Relaxed structures: LaAl0.75Sc0.25O3/AgTa0.5Sb0.5O3 on LaAl0.75Sc0.25O3(001)

Each layer is strained to the substrate's lattice, and an alloy is one ordered cell. In a superlattice, the layers' middles were held while the interfaces relaxed.

Bulk LaAl0.75Sc0.25O3, strained in its (001) plane, started from a⁻a⁻c⁻ tilts (LaAl0.75Sc0.25O3), relaxed in r2SCAN:
{"group": "P-1", "cell": {"a": 5.455, "b": 5.455, "c": 7.736, "alpha": 90.06, "beta": 90.39, "gamma": 90.0}, "sites": [["Al", "1a", 0, 0, 0], ["Al", "1b", 0, 0, 0.5], ["Al", "1e", 0.5, 0.5, 0], ["La", "2i", 0.0011, 0.4992, 0.2444], ["La", "2i", 0.4939, 0.998, 0.7579], ["O", "2i", 0.0211, 0.9604, 0.7537], ["O", "2i", 0.1912, 0.2855, 0.5112], ["O", "2i", 0.2337, 0.7354, 0.0282], ["O", "2i", 0.2653, 0.2329, 0.9903], ["O", "2i", 0.2847, 0.808, 0.4732], ["O", "2i", 0.4809, 0.5381, 0.763], ["Sc", "1h", 0.5, 0.5, 0.5]]}

Bulk AgTa0.5Sb0.5O3, strained in its (001) plane, started from a⁻a⁻c⁺ tilts (AgTa0.5Sb0.5O3), relaxed in r2SCAN:
{"group": "P2_1/c", "cell": {"a": 5.455, "b": 5.455, "c": 9.595, "beta": 124.62}, "sites": [["Ag", "4e", 0.25, 0.5111, 0.2495], ["O", "4e", 0.1825, 0.7084, 0.973], ["O", "4e", 0.2653, 0.2095, 0.9731], ["O", "4e", 0.3033, 0.5099, 0.7504], ["Sb", "2d", 0.5, 0, 0.5], ["Ta", "2a", 0, 0, 0]]}

Bulk AgTa0.5Sb0.5O3, strained in its (001) plane, started from a⁻a⁻c⁻ tilts (AgTa0.5Sb0.5O3), relaxed in r2SCAN:
{"group": "P-1", "cell": {"a": 5.455, "b": 5.455, "c": 5.497, "alpha": 119.19, "beta": 119.73, "gamma": 90.0}, "sites": [["Ag", "2i", 0.2467, 0.7481, 0.4989], ["O", "2i", 0.2001, 0.2505, 0.5007], ["O", "2i", 0.2315, 0.7298, 0.05], ["O", "2i", 0.3198, 0.2307, 0.0494], ["Sb", "1e", 0.5, 0.5, 0], ["Ta", "1a", 0, 0, 0]]}

A superlattice of the two layers (11 Ag, 10 Al, 13 La, 72 O, 5 Sb, 3 Sc and 6 Ta atoms), relaxed in r2SCAN:
120
Lattice="5.455 0 0 0 5.455 0 -0.0303 0.4297 46.8653" pbc="T T T"
O 4.111 1.444 0.078
Al 2.707 2.748 0.099
O 4.014 4.14 0.147
Ta 5.439 0.012 0.163
Ag 2.771 0.098 1.927
Ag 0.005 2.779 1.918
O 2.457 2.697 1.961
O 0.335 5.465 2.04
O 4.347 1.636 3.727
O 3.875 4.373 3.702
Ta 2.717 2.771 3.886
Sb 0 0.047 4.006
O 1.598 1.165 4.18
O 1.125 3.905 4.156
Ag 2.73 0.055 5.921
O 5.152 0.059 5.94
O 3.011 2.805 5.926
Ag 5.422 2.798 5.926
O 1.123 1.701 7.701
O 1.607 4.422 7.704
Ta -0.003 0.093 7.899
Sb 2.724 2.82 7.899
O 3.842 1.219 8.094
O 4.325 3.94 8.097
O 0.27 0.117 9.876
Ag 2.708 0.124 9.878
Ag 0.011 2.836 9.87
O 2.449 2.843 9.871
O 4.332 1.741 11.653
O 3.849 4.475 11.651
Sb -0.005 0.139 11.848
Ta 2.723 2.867 11.848
O 1.596 1.259 12.046
O 1.113 3.993 12.043
Ag 2.737 0.155 13.819
O 5.175 0.162 13.821
O 2.996 2.891 13.826
Ag 5.434 2.898 13.827
O 1.116 1.805 15.626
O 1.605 4.531 15.594
Ta -0.009 0.192 15.787
Sb 2.722 2.925 15.795
O 3.84 1.322 16.004
O 4.33 4.037 15.981
O 0.249 0.182 17.79
Ag 2.709 0.224 17.763
Ag 0.025 2.962 17.777
O 2.455 2.999 17.762
O 4.357 1.885 19.542
O 3.801 4.662 19.671
Sb 0.006 0.263 19.753
Ta 2.737 2.984 19.756
O 1.657 1.336 19.919
O 1.151 4.138 20.017
O 5.233 0.347 21.7
O 2.932 2.965 21.696
La 2.726 0.231 21.985
Ag -0.005 2.982 21.96
O 1.364 4.367 23.535
O 1.419 1.564 23.553
Al 2.718 2.974 23.638
Al 0.002 0.273 23.676
O 4.064 1.602 23.806
O 4.04 4.408 23.798
La -0.003 2.969 25.464
O 2.515 3.002 25.486
La 2.709 0.245 25.575
O 0.193 0.314 25.565
O 4.409 4.17 27.333
O 3.883 1.325 27.422
Al -0.014 0.279 27.522
Sc 2.717 3.016 27.519
O 1.035 1.839 27.685
O 1.544 4.698 27.663
La 2.721 0.314 29.507
La -0.019 3.064 29.493
O 5.215 5.67 29.49
O 2.928 3.117 29.559
O 1.425 1.597 31.176
O 1.255 4.331 31.306
Al -0.017 0.322 31.393
Al 2.71 3.05 31.393
O 4.166 1.769 31.479
O 3.995 4.503 31.609
O 2.494 2.968 33.226
La 2.704 0.328 33.282
O 0.205 0.441 33.298
La -0.009 3.029 33.266
O 4.386 4.251 35.055
O 3.879 1.394 35.162
Al -0.02 0.349 35.261
Sc 2.707 3.077 35.261
O 1.535 4.76 35.359
O 1.028 1.903 35.466
La 2.71 0.371 37.239
O 5.209 5.712 37.224
La 5.423 3.124 37.255
O 2.92 3.185 37.296
O 1.411 1.658 38.919
O 1.253 4.393 39.035
Al -0.023 0.375 39.121
Al 2.7 3.108 39.127
O 4.149 1.815 39.228
O 3.996 4.552 39.345
La 2.697 0.384 41.002
O 0.207 0.483 41.027
O 2.476 3.045 40.961
La -0.02 3.088 40.991
O 4.37 4.322 42.788
O 3.879 1.464 42.858
Al 5.425 0.414 42.953
Sc 2.697 3.138 43.002
O 1.511 4.815 43.12
O 1.022 1.956 43.188
O 5.18 5.82 44.939
La 2.69 0.448 44.96
O 2.942 3.202 45.032
La 5.398 3.191 44.964
O 1.369 1.796 46.588
O 1.31 4.486 46.628
